Relaxed structures: Mg2AsI

Biaxial strain was applied to Mg2AsI in the (10-10) plane. Positive strain is tensile. Indices refer to the conventional cell of the ordered crystal (P3m1). The atoms and the rest of the lattice relaxed, so that the only stress is the imposed one.

Mg2AsI (P3m1), -0.75% biaxial strain in the (10-10) plane, relaxed in PBEsol (GPAW):
{"group": "Cm", "cell": {"a": 7.161, "b": 4.087, "c": 7.126, "beta": 90.1}, "sites": [["As", "2a", 0.4998, 0.5, 0.4597], ["I", "2a", 0.1661, 0.5, 0.0044], ["Mg", "2a", 0.168, 0.5, 0.6095], ["Mg", "2a", 0.3328, 0, 0.275]]}

Mg2AsI (P3m1), -1.5% biaxial strain in the (10-10) plane, relaxed in PBEsol (GPAW):
{"group": "Cm", "cell": {"a": 7.193, "b": 4.057, "c": 7.073, "beta": 90.21}, "sites": [["As", "2a", 0.4997, 0.5, 0.46], ["I", "2a", 0.1653, 0.5, 0.0046], ["Mg", "2a", 0.1694, 0.5, 0.6094], ["Mg", "2a", 0.3323, 0, 0.2746]]}

Mg2AsI (P3m1), -2.25% biaxial strain in the (10-10) plane, relaxed in PBEsol (GPAW):
{"group": "Cm", "cell": {"a": 7.225, "b": 4.026, "c": 7.019, "beta": 90.34}, "sites": [["As", "2a", 0.4997, 0.5, 0.4603], ["I", "2a", 0.1641, 0.5, 0.0049], ["Mg", "2a", 0.1711, 0.5, 0.6093], ["Mg", "2a", 0.3318, 0, 0.2742]]}

Mg2AsI (P3m1), -2.25% biaxial strain in the (10-10) plane, other dimensions held, relaxed in PBEsol (GPAW):
{"group": "Cm", "cell": {"a": 7.133, "b": 4.026, "c": 7.019, "beta": 90.0}, "sites": [["As", "2a", 0.4996, 0.5, 0.54], ["I", "2a", 0.1656, 0.5, 0.9954], ["Mg", "2a", 0.1689, 0.5, 0.3899], ["Mg", "2a", 0.3326, 0, 0.726]]}
